Relaxed structures from a DFT study of interstitial N in a stack of amorphous SiO2 between W(110) electrodes with 1.8 more O per nm²

They can include metastable forms and reference structures, such as a clean host or a free molecule. Learned potentials proposed many of the starting structures, and made any amorphous part.

A periodic cell (NO88Si42W80), relaxed in r2SCAN:
211
Lattice="10.3903 0 0 -0.9665 10.9352 0 -0.2517 0.1854 28.5245" pbc="T T T"
W 4.74 1.242 0.047
W 7.145 3.417 0.016
W 1.364 10.2 0.012
W 9.165 10.778 0.044
W 9.825 2.645 0.062
W 1.878 4.689 0.077
W 6.995 6.128 0.091
W 1.547 7.515 0.076
W 9.427 8.038 0.093
W 4.076 9.559 0.077
W 3.529 0.324 2.212
W 0.9 0.961 2.226
W 8.62 1.665 2.184
W 5.971 2.378 2.222
W 3.321 3.033 2.224
W 0.65 3.685 2.22
W 8.401 4.385 2.217
W 5.711 5.084 2.213
W 3.076 5.775 2.22
W 0.424 6.419 2.237
W 8.155 7.104 2.204
W 5.483 7.827 2.225
W 2.835 8.521 2.228
W 0.181 9.173 2.244
W 7.896 9.854 2.194
W 5.246 10.572 2.254
W 7.172 3.373 4.449
W 9.595 5.428 4.441
W 6.701 8.841 4.446
W 7.412 0.654 4.473
W 4.759 1.328 4.48
W 2.108 2.008 4.466
W 9.834 2.68 4.48
W 4.507 4.059 4.467
W 1.863 4.738 4.465
W 6.936 6.1 4.461
W 4.267 6.8 4.453
W 1.629 7.471 4.465
W 9.361 8.163 4.46
W 4.026 9.545 4.475
W 1.378 10.214 4.47
W 9.113 10.895 4.454
W 3.571 0.285 6.734
W 0.884 0.969 6.721
W 8.62 1.669 6.706
W 3.317 3.038 6.734
W 0.643 3.721 6.687
W 8.369 4.38 6.705
W 5.722 5.078 6.682
W 3.052 5.764 6.729
W 0.424 6.441 6.72
W 8.148 7.152 6.659
W 5.462 7.829 6.662
W 2.829 8.503 6.694
W 0.195 9.146 6.698
W 7.922 9.9 6.678
W 5.245 10.559 6.74
W 5.96 2.349 6.766
W 4.225 6.867 8.749
W 2.057 1.932 8.816
W 9.547 5.466 8.827
W 6.904 6.143 8.831
W 6.712 8.814 8.807
W 7.178 3.409 8.853
W 9.356 8.182 8.893
W 1.457 10.112 8.87
W 9.155 10.831 8.896
W 4.775 1.324 9.044
W 9.822 2.708 8.952
W 1.84 4.686 8.974
W 4.113 9.498 8.982
W 7.429 0.647 9.076
W 4.468 4.027 9.069
W 1.63 7.502 9.144
N 0.17 4.318 10.04
O 3.043 0.653 10.064
O 6.203 4.638 10.329
O 0.468 1.501 10.359
O 8.207 2.493 10.477
O 4.533 2.65 10.738
O 3.194 4.747 10.67
Si 7.56 7.786 10.945
Si 6.093 9.918 10.943
O 1.4 7.306 11.086
O 9.221 7.535 11.227
O 4.438 9.682 11.384
Si 6.902 5.57 11.549
Si 3.461 3.472 11.674
Si 0.746 1.894 11.946
Si 8.375 3.024 12.042
O 6.944 8.916 12.024
O 2.098 2.735 12.059
O 8.071 4.61 12.145
Si 0.202 7.522 12.139
O 9.874 2.708 12.521
O 5.756 5.884 12.641
O 0.895 0.578 12.824
O 0.172 8.973 12.814
Si 3.878 10.017 12.886
O 2.33 10.413 12.892
O 7.33 2.286 13.004
O 4.08 3.93 13.087
O 5.651 0.374 13.367
O 0.255 6.489 13.422
Si 0.81 10.308 13.403
Si 4.873 5.155 13.771
O 4.201 8.781 13.864
Si 6.785 1.228 14.082
O 3.895 6.222 14.449
O 7.978 0.263 14.602
O 5.812 4.591 14.925
Si 0.658 6.93 14.948
Si 3.596 7.729 14.914
O 1.996 7.842 14.886
O 0.692 10.324 15.013
O 6.113 1.992 15.339
O -0.442 7.931 15.567
Si 6.114 3.463 16.011
O 0.894 5.75 16.013
Si -0.144 9.438 16.084
Si 7.54 11.013 16.119
O 8.787 10.048 16.256
O 4.158 8.07 16.386
O 7.63 3.809 16.46
O 8.929 1.502 16.688
O -0.095 3.59 16.909
O 6.37 10.392 17.019
Si 8.829 3.004 17.183
O 5.011 3.482 17.194
Si 0.934 4.764 17.288
O 2.464 4.265 17.439
O 0.666 9.436 17.473
O 5.098 0.357 18.008
Si 4.158 7.884 17.99
Si 3.711 3.549 18.171
O 4.843 6.454 18.286
Si 5.498 10.485 18.344
O 3.232 2.073 18.618
O 2.637 8.043 18.559
O 8.431 3.016 18.731
O 0.413 5.371 18.712
O 5.09 8.974 18.744
Si 1.453 9.135 18.84
Si 4.041 0.794 19.165
O 2.068 10.508 19.441
O 4.18 4.321 19.524
O 7.206 0.305 19.581
O 6.738 4.998 19.553
Si 5.218 5.565 19.589
O 0.407 8.599 19.945
Si 7.799 3.833 19.958
Si 0.193 5.017 20.289
O 4.921 1.155 20.485
O 1.323 3.93 20.734
O 9.083 4.516 20.657
Si 6.516 1.184 20.779
O 7.043 2.717 20.85
O 4.97 6.482 20.882
O 0.396 6.32 21.195
Si 0.264 7.902 21.397
O 4.091 8.766 21.993
Si 5.086 7.481 22.139
O 9.232 8.284 22.062
O 6.865 0.508 22.203
Si 1.952 3.649 22.204
O 2.872 2.318 22.301
O 6.638 7.874 22.318
O 1.483 8.305 22.364
O 2.384 10.726 22.571
O 2.867 4.89 22.662
O 9.265 1.487 22.818
Si 2.749 9.183 22.818
Si 7.969 8.418 23.055
O 0.691 3.437 23.213
Si 8.063 0.487 23.28
Si 2.826 1.088 23.366
O 7.706 9.952 23.45
O 4.573 6.712 23.452
O 1.254 0.948 23.814
Si 0.069 2.057 23.777
Si 3.758 5.404 23.897
O 4.867 4.319 24.362
O 8.283 7.626 24.435
O 2.983 8.922 24.394
O 7.532 1.001 24.735
O 3.744 1.272 24.692
O 7.346 3.607 24.925
O 2.791 5.75 25.125
O 9.72 2.375 25.195
Si 6.068 4.46 25.425
Si 8.127 2.312 25.478
O 6.546 6.009 25.554
Si 7.905 6.865 25.797
Si 2.565 8.884 25.935
Si 3.376 1.047 26.295
O 1.572 7.625 26.312
O 1.813 10.309 26.302
O 1.925 1.872 26.432
O 9.107 5.942 26.363
Si 2.188 6.011 26.609
O 3.902 8.598 26.844
O 5.572 3.907 26.866
O 7.937 2.324 27.12
O 7.551 7.882 27.073
O 7.301 10.597 27.362
W 1.792 2.188 28.306
W 9.405 5.529 28.258
W 7.096 0.837 28.509
W 4.268 4.359 28.495
W 4.092 7.006 28.521
W 6.464 9.094 28.501

A periodic cell (NO88Si42W80), relaxed in r2SCAN:
211
Lattice="10.3903 0 0 -0.9665 10.9352 0 -0.2517 0.1854 28.5245" pbc="T T T"
W 4.739 1.245 0.045
W 7.145 3.421 0.018
W 4.343 6.824 -0.002
W 1.364 10.203 0.011
W 9.164 10.782 0.044
W 9.825 2.649 0.062
W 1.877 4.691 0.079
W 6.994 6.132 0.092
W 1.546 7.518 0.075
W 9.425 8.042 0.093
W 4.075 9.562 0.076
W 3.528 0.328 2.211
W 0.899 0.966 2.226
W 8.619 1.67 2.184
W 5.97 2.382 2.222
W 3.32 3.038 2.224
W 0.649 3.69 2.221
W 8.4 4.39 2.218
W 5.71 5.088 2.214
W 3.075 5.78 2.221
W 0.423 6.423 2.237
W 8.154 7.109 2.204
W 5.482 7.831 2.225
W 2.834 8.525 2.228
W 0.18 9.177 2.244
W 7.895 9.858 2.194
W 5.245 10.577 2.254
W 7.171 3.378 4.449
W 9.594 5.433 4.441
W 6.7 8.846 4.446
W 7.412 0.659 4.473
W 4.759 1.333 4.48
W 2.108 2.013 4.465
W 9.833 2.684 4.48
W 4.506 4.065 4.467
W 1.863 4.743 4.465
W 6.935 6.105 4.462
W 4.266 6.805 4.454
W 1.629 7.477 4.466
W 9.36 8.168 4.46
W 4.026 9.55 4.475
W 1.378 10.219 4.469
W 9.112 10.9 4.454
W 3.571 0.29 6.733
W 0.884 0.974 6.721
W 8.619 1.673 6.706
W 3.316 3.043 6.734
W 0.643 3.726 6.687
W 8.369 4.384 6.706
W 5.722 5.083 6.683
W 3.051 5.769 6.729
W 0.424 6.446 6.72
W 8.148 7.156 6.659
W 5.462 7.833 6.662
W 2.829 8.508 6.694
W 0.194 9.151 6.697
W 7.921 9.905 6.678
W 5.244 10.564 6.74
W 5.96 2.354 6.766
W 4.225 6.871 8.749
W 2.057 1.936 8.815
W 9.547 5.47 8.828
W 6.905 6.146 8.833
W 6.713 8.818 8.807
W 7.178 3.412 8.853
W 9.356 8.186 8.892
W 1.457 10.116 8.87
W 9.154 10.834 8.896
W 4.775 1.327 9.043
W 9.822 2.711 8.953
W 1.839 4.69 8.975
W 4.113 9.503 8.981
W 7.429 0.649 9.078
W 4.466 4.03 9.069
W 1.63 7.505 9.145
N 0.169 4.318 10.04
O 3.043 0.658 10.062
O 6.202 4.638 10.327
O 0.467 1.501 10.358
O 8.204 2.49 10.48
O 4.535 2.65 10.737
O 3.189 4.742 10.671
Si 7.562 7.784 10.944
Si 6.091 9.914 10.945
O 1.401 7.306 11.085
O 9.22 7.526 11.232
O 4.438 9.678 11.386
Si 6.905 5.568 11.547
Si 3.461 3.467 11.673
Si 0.745 1.89 11.946
Si 8.378 3.021 12.044
O 6.944 8.912 12.023
O 2.104 2.718 12.061
O 8.07 4.606 12.146
Si 0.203 7.517 12.139
O 9.88 2.714 12.519
O 5.761 5.881 12.64
O 0.878 0.571 12.826
O 0.17 8.968 12.814
Si 3.868 10.027 12.882
O 2.318 10.417 12.877
O 7.346 2.278 13.016
O 4.077 3.93 13.085
O 5.626 0.399 13.35
O 0.262 6.484 13.422
Si 0.804 10.306 13.399
Si 4.869 5.158 13.766
O 4.192 8.806 13.876
Si 6.774 1.221 14.082
O 3.891 6.234 14.427
O 7.935 0.218 14.6
O 5.796 4.595 14.93
Si 0.657 6.926 14.95
Si 3.595 7.735 14.913
O 1.994 7.84 14.899
O 0.701 10.318 15.011
O 6.114 1.994 15.34
O -0.446 7.928 15.564
Si 6.106 3.465 16.011
O 0.889 5.743 16.012
Si -0.142 9.435 16.08
Si 7.532 11.005 16.11
O 8.795 10.062 16.244
O 4.169 8.06 16.383
O 7.617 3.825 16.465
O 8.913 1.518 16.623
O -0.112 3.593 16.928
O 6.395 10.385 17.05
Si 8.811 3.001 17.173
O 5.001 3.473 17.191
Si 0.928 4.761 17.291
O 2.453 4.247 17.436
O 0.661 9.428 17.473
O 5.108 0.346 18.016
Si 4.16 7.869 17.987
Si 3.702 3.534 18.169
O 4.84 6.436 18.281
Si 5.504 10.469 18.361
O 2.636 8.028 18.547
O 3.229 2.055 18.613
O 8.396 2.968 18.718
O 0.421 5.38 18.715
O 5.09 8.956 18.748
Si 1.453 9.12 18.837
Si 4.041 0.78 19.164
O 2.072 10.49 19.437
O 4.169 4.307 19.522
O 6.73 4.973 19.547
O 7.2 0.278 19.611
Si 5.212 5.547 19.585
Si 7.788 3.804 19.948
O 0.411 8.581 19.944
Si 0.189 5.009 20.286
O 4.912 1.147 20.489
O 9.082 4.485 20.628
O 1.324 3.928 20.732
Si 6.504 1.169 20.795
O 7.038 2.7 20.858
O 4.966 6.469 20.876
O 0.365 6.306 21.205
Si 0.257 7.893 21.399
O 4.087 8.753 21.988
Si 5.083 7.469 22.132
O 9.229 8.294 22.062
O 6.841 0.504 22.226
Si 1.946 3.638 22.202
O 2.864 2.306 22.297
O 6.637 7.86 22.308
O 1.48 8.286 22.365
O 2.376 10.713 22.568
O 2.857 4.877 22.671
O 9.252 1.471 22.823
Si 2.745 9.17 22.816
Si 7.961 8.411 23.053
O 0.679 3.422 23.204
Si 8.047 0.477 23.292
Si 2.818 1.076 23.362
O 4.571 6.7 23.445
O 7.682 9.939 23.458
O 1.247 0.936 23.811
Si 0.06 2.043 23.775
Si 3.757 5.394 23.898
O 4.868 4.31 24.36
O 8.28 7.616 24.431
O 2.983 8.915 24.393
O 7.525 0.996 24.749
O 3.738 1.263 24.687
O 7.347 3.604 24.926
O 2.8 5.748 25.131
O 9.718 2.366 25.195
Si 6.067 4.456 25.426
Si 8.126 2.309 25.482
O 6.542 6.005 25.553
Si 7.901 6.862 25.796
Si 2.564 8.882 25.934
Si 3.374 1.044 26.292
O 1.571 7.623 26.312
O 1.811 10.306 26.3
O 1.924 1.87 26.43
O 9.104 5.941 26.364
Si 2.187 6.009 26.611
O 3.901 8.599 26.845
O 5.57 3.906 26.867
O 7.938 2.328 27.125
O 7.549 7.882 27.071
O 7.3 10.6 27.362
W 1.792 2.191 28.304
W 9.403 5.532 28.26
W 7.095 0.84 28.51
W 4.267 4.362 28.496
W 6.464 9.097 28.501

A periodic cell (NO88Si42W80), relaxed in r2SCAN:
211
Lattice="10.3903 0 0 -0.9665 10.9352 0 -0.2517 0.1854 28.5245" pbc="T T T"
W 4.738 1.241 0.035
W 9.829 2.653 0.045
W 7.132 3.416 0.004
W 9.16 10.774 0.021
W 1.866 4.682 0.067
W 6.974 6.123 0.063
W 1.537 7.514 0.055
W 9.413 8.039 0.063
W 4.07 9.553 0.055
W 3.522 0.32 2.193
W 0.892 0.96 2.202
W 8.607 1.664 2.166
W 5.96 2.383 2.207
W 3.318 3.034 2.207
W 0.64 3.685 2.201
W 8.389 4.386 2.196
W 5.702 5.088 2.192
W 3.07 5.776 2.202
W 0.413 6.42 2.214
W 8.147 7.104 2.176
W 5.474 7.827 2.206
W 2.826 8.518 2.209
W 0.173 9.17 2.22
W 7.889 9.853 2.171
W 5.235 10.573 2.24
W 7.398 0.647 4.446
W 2.094 2.003 4.43
W 7.16 3.373 4.436
W 1.852 4.738 4.442
W 9.586 5.423 4.41
W 6.923 6.102 4.442
W 4.259 6.801 4.437
W 1.618 7.474 4.449
W 9.346 8.162 4.423
W 6.682 8.84 4.424
W 1.371 10.218 4.444
W 9.097 10.896 4.433
W 4.744 1.324 4.464
W 9.82 2.682 4.453
W 4.496 4.066 4.457
W 4.017 9.539 4.456
W 0.637 3.714 6.645
W 8.126 7.133 6.616
W 7.899 9.901 6.64
W 3.562 0.297 6.706
W 0.891 0.977 6.707
W 8.616 1.679 6.694
W 5.96 2.35 6.734
W 3.305 3.03 6.689
W 8.364 4.399 6.685
W 5.71 5.078 6.68
W 3.036 5.77 6.72
W 0.394 6.439 6.676
W 5.456 7.818 6.66
W 2.806 8.503 6.692
W 0.176 9.16 6.665
W 5.229 10.566 6.72
W 1.996 1.986 8.816
W 7.163 3.41 8.819
W 9.633 5.432 8.791
W 4.232 6.868 8.757
W 9.4 8.191 8.834
W 6.732 8.83 8.756
W 9.752 2.723 8.901
W 1.817 4.746 8.857
W 7.001 6.2 8.881
W 4.081 9.468 8.95
W 1.413 10.06 8.908
W 9.051 10.889 8.904
W 4.694 1.318 9.025
W 4.433 3.971 8.994
W 7.385 0.632 9.058
W 1.624 7.398 9.309
O 2.995 0.703 10.033
N -0.237 9.63 9.999
O 6.147 4.604 10.248
O 0.454 1.552 10.307
O 8.19 2.474 10.454
O 3.156 4.74 10.576
O 4.534 2.653 10.729
Si 7.714 7.773 10.932
Si 6.058 9.915 10.906
O 1.299 7.306 11.2
Si 6.896 5.523 11.439
O 4.433 9.672 11.397
Si 3.457 3.503 11.623
O 9.034 7.26 11.801
Si 0.762 1.893 11.906
O 6.942 8.892 11.915
O 2.116 2.727 12.022
Si 8.379 2.995 12.015
O 8.017 4.56 12.105
Si 0.147 7.475 12.342
O 9.921 2.789 12.421
O 5.812 5.921 12.568
O 0.858 0.58 12.795
O 2.288 10.414 12.809
Si 3.85 10.088 12.866
O 7.441 2.218 13.039
O 4.056 4.038 13.014
O 0.144 8.953 12.956
O 5.56 0.506 13.289
Si 0.797 10.33 13.399
O 0.432 6.472 13.609
Si 4.883 5.241 13.699
O 4.216 8.943 13.932
Si 6.738 1.226 14.086
O 3.932 6.357 14.331
O 7.802 0.147 14.653
O 5.751 4.642 14.893
Si 3.679 7.821 14.942
O 0.767 10.409 15.015
Si 0.766 7 15.109
O 2.087 7.937 15.074
O 6.085 2.051 15.311
O -0.365 8.008 15.664
Si 6.051 3.518 15.988
Si -0.084 9.544 16.099
Si 7.52 11.034 16.119
O 0.993 5.833 16.177
O 8.853 10.185 16.184
O 4.348 8.061 16.389
O 8.83 1.599 16.537
O 7.539 3.897 16.495
O -0.186 3.683 16.893
Si 8.752 3.06 17.154
O 4.937 3.498 17.157
O 6.508 10.365 17.162
Si 0.905 4.764 17.366
O 2.388 4.159 17.528
O 0.69 9.581 17.511
Si 4.215 7.863 17.987
O 5.176 0.312 18.071
Si 3.688 3.496 18.198
O 4.831 6.405 18.3
Si 5.567 10.432 18.436
O 2.663 8.053 18.458
O 3.272 2 18.637
O 8.391 2.975 18.714
O 0.383 5.364 18.783
O 5.138 8.917 18.802
Si 1.491 9.132 18.831
Si 4.094 0.745 19.209
O 4.179 4.271 19.543
O 2.143 10.447 19.513
O 6.73 4.954 19.57
Si 5.211 5.521 19.603
O 7.241 0.236 19.698
O 0.449 8.528 19.908
Si 7.79 3.786 19.967
Si 0.17 4.993 20.349
O 4.943 1.136 20.536
O 9.071 4.452 20.682
Si 6.529 1.151 20.849
O 1.32 3.92 20.77
O 7.06 2.68 20.885
O 4.969 6.451 20.889
O 0.339 6.296 21.261
Si 0.265 7.891 21.386
O 9.239 8.329 22.035
O 4.097 8.754 21.974
Si 5.097 7.474 22.126
Si 1.962 3.643 22.231
O 6.848 0.502 22.289
O 2.886 2.316 22.316
O 6.648 7.882 22.285
O 1.49 8.298 22.342
O 2.392 10.72 22.566
O 2.871 4.893 22.674
Si 2.755 9.174 22.8
O 9.27 1.47 22.857
Si 7.977 8.415 23.038
O 0.705 3.425 23.245
Si 8.071 0.47 23.331
Si 2.839 1.077 23.369
O 4.594 6.716 23.45
O 7.707 9.932 23.487
O 1.268 0.934 23.822
Si 0.083 2.043 23.804
Si 3.782 5.406 23.894
O 4.894 4.314 24.333
O 8.292 7.589 24.399
O 2.985 8.909 24.377
O 3.762 1.259 24.691
O 7.549 0.987 24.786
O 7.367 3.604 24.923
O 2.832 5.748 25.135
O 9.737 2.367 25.222
Si 6.08 4.453 25.412
Si 8.142 2.313 25.493
O 6.549 6.003 25.558
Si 7.911 6.862 25.779
Si 2.561 8.875 25.916
Si 3.38 1.038 26.289
O 1.569 7.617 26.295
O 1.814 10.3 26.288
O 1.93 1.863 26.418
O 9.111 5.944 26.353
Si 2.216 6.012 26.613
O 5.567 3.898 26.844
O 3.9 8.593 26.825
O 7.555 7.892 27.047
O 7.939 2.332 27.131
O 7.29 10.601 27.347
W 1.794 2.185 28.295
W 9.394 5.53 28.251
W 7.088 0.839 28.501
W 4.259 4.354 28.474
W 4.077 7.006 28.497
W 6.453 9.096 28.487
W 1.108 10.383 28.518

A periodic cell (NO88Si42W80), relaxed in r2SCAN:
211
Lattice="10.3903 0 0 -0.9665 10.9352 0 -0.2517 0.1854 28.5245" pbc="T T T"
W 4.683 1.261 0.021
W 9.783 2.665 0.042
W 7.08 3.428 0.002
W 1.482 7.529 0.043
W 4.014 9.568 0.048
W 9.109 10.789 0.015
W 1.807 4.69 0.064
W 6.924 6.136 0.052
W 9.36 8.054 0.054
W 3.461 0.335 2.178
W 0.83 0.968 2.198
W 8.55 1.673 2.157
W 5.899 2.399 2.199
W 3.253 3.045 2.194
W 0.58 3.695 2.2
W 8.329 4.399 2.19
W 5.643 5.102 2.184
W 3.009 5.784 2.186
W 0.353 6.429 2.206
W 8.086 7.116 2.164
W 5.416 7.843 2.199
W 2.765 8.53 2.196
W 0.111 9.182 2.213
W 7.832 9.863 2.164
W 5.175 10.585 2.225
W 7.339 0.655 4.438
W 4.672 1.339 4.442
W 2.028 2.014 4.423
W 9.753 2.691 4.446
W 7.097 3.38 4.425
W 4.426 4.083 4.444
W 1.789 4.747 4.435
W 9.514 5.436 4.405
W 6.855 6.107 4.429
W 4.194 6.814 4.425
W 1.554 7.476 4.431
W 9.275 8.171 4.421
W 6.624 8.846 4.411
W 3.948 9.556 4.438
W 1.3 10.222 4.434
W 9.03 10.906 4.431
W 0.558 3.719 6.635
W 8.051 7.149 6.633
W 5.402 7.814 6.644
W 0.125 9.17 6.641
W 3.471 0.313 6.688
W 0.802 0.98 6.707
W 8.546 1.672 6.722
W 5.862 2.38 6.693
W 3.221 3.044 6.681
W 8.29 4.406 6.672
W 5.632 5.092 6.668
W 2.965 5.779 6.718
W 0.337 6.438 6.653
W 2.746 8.513 6.659
W 7.851 9.902 6.663
W 5.164 10.579 6.684
W 4.208 6.892 8.742
W 1.88 1.991 8.802
W 7.068 3.418 8.788
W 9.572 5.404 8.794
W 9.349 8.125 8.792
W 4.026 9.511 8.824
W 1.332 10.097 8.836
W 7.216 0.733 8.934
W 9.688 2.735 8.91
W 1.754 4.748 8.864
W 6.947 6.211 8.889
W 6.631 8.871 8.854
W 4.617 1.343 9.006
W 4.334 4.009 8.988
W 8.944 10.696 9.004
W 1.539 7.47 9.231
O 2.875 0.681 10.001
O 6.06 4.582 10.208
O 0.362 1.526 10.317
N 7.297 10.51 10.259
O 8.078 2.377 10.406
O 3.054 4.751 10.59
O 4.393 2.65 10.717
Si 8.181 7.454 10.918
O 1.468 7.245 11.123
Si 6.331 9.384 11.181
Si 6.839 5.425 11.433
Si 3.341 3.515 11.638
Si 0.679 1.837 11.92
O 9.311 6.756 11.941
O 1.954 2.803 12.045
Si 8.192 2.763 12.019
O 7.325 8.418 12.04
O 5.042 9.951 11.967
O 7.765 4.308 12.174
Si 0.378 7.318 12.327
O 9.73 2.547 12.478
O 5.708 5.935 12.478
O 2.414 10.277 12.61
O 0.974 0.497 12.735
O 0.202 8.868 12.739
O 7.224 1.854 12.927
O 4.002 4.029 13.02
Si 3.926 10.061 13.126
Si 0.921 10.205 13.239
O 0.889 6.469 13.618
Si 4.928 5.183 13.68
O 5.268 0.431 13.975
O 4.024 8.722 13.99
Si 6.684 1.124 14.269
O 4.075 6.209 14.56
O 6.004 4.552 14.682
O 6.812 10.967 14.762
O 0.989 10.182 14.863
Si 0.859 6.843 15.189
Si 3.754 7.667 15.152
O 6.354 2.111 15.487
O 2.216 7.617 15.598
O -0.29 7.919 15.555
Si 6.3 3.644 15.961
Si 0.05 9.451 15.981
O 9.04 10.214 15.99
O 0.702 5.531 16.084
Si 7.675 11.008 16.135
O 8.963 1.611 16.439
O 7.811 4.023 16.439
O 4.568 8.116 16.471
O 5.138 3.762 17.084
Si 8.82 2.999 17.208
O -0.048 3.472 17.384
O 2.535 4.253 17.434
Si 0.985 4.702 17.425
O 0.761 9.483 17.429
O 6.86 10.36 17.357
O 5.404 0.276 18.046
Si 3.858 3.588 18.077
Si 4.366 7.916 18.067
O 3.513 2.041 18.371
O 4.922 6.435 18.361
O 2.813 8.134 18.513
Si 5.783 10.432 18.526
O 8.093 2.81 18.637
O 0.613 5.521 18.776
Si 1.579 9.171 18.785
O 5.327 8.923 18.894
Si 4.239 0.786 19.066
O 2.193 10.562 19.341
O 4.258 4.259 19.505
O 6.788 4.98 19.647
Si 5.263 5.523 19.649
O 7.34 0.241 19.839
Si 7.789 3.733 19.929
O 0.55 8.604 19.906
Si 0.243 5.042 20.283
O 9.191 4.335 20.425
O 4.986 1.196 20.452
O 1.394 3.997 20.756
Si 6.542 1.187 20.901
O 4.952 6.419 20.944
O 7.105 2.707 20.971
O 0.211 6.335 21.226
Si 0.264 7.936 21.359
O 9.248 8.42 22.016
O 4.098 8.762 21.981
Si 5.096 7.48 22.147
Si 1.965 3.664 22.231
O 2.883 2.334 22.316
O 6.656 7.874 22.272
O 1.498 8.262 22.341
O 6.755 0.549 22.366
O 2.356 10.716 22.53
O 2.849 4.918 22.709
Si 2.742 9.176 22.791
O 9.22 1.469 22.861
Si 7.976 8.44 23.021
O 0.669 3.425 23.191
Si 2.813 1.075 23.345
Si 8.019 0.483 23.361
O 4.585 6.748 23.484
O 7.648 9.939 23.489
O 1.238 0.943 23.787
Si 0.051 2.051 23.777
Si 3.777 5.429 23.914
O 4.889 4.325 24.32
O 8.298 7.605 24.379
O 2.957 8.939 24.373
O 3.726 1.241 24.675
O 7.534 0.996 24.827
O 7.356 3.621 24.925
O 9.724 2.391 25.205
O 2.839 5.758 25.165
Si 6.069 4.473 25.405
Si 8.133 2.335 25.5
O 6.533 6.025 25.538
Si 7.893 6.887 25.761
Si 2.524 8.889 25.909
Si 3.334 1.042 26.274
O 1.54 7.626 26.286
O 1.763 10.308 26.282
O 1.891 1.877 26.399
O 9.077 5.958 26.35
Si 2.222 6.037 26.637
O 5.538 3.93 26.836
O 3.864 8.616 26.819
O 7.522 7.918 27.024
O 7.914 2.356 27.136
O 7.239 10.617 27.342
W 1.739 2.2 28.274
W 9.342 5.547 28.251
W 7.037 0.85 28.497
W 4.201 4.357 28.454
W 4.026 7.019 28.489
W 6.403 9.106 28.473
W 1.055 10.395 28.506
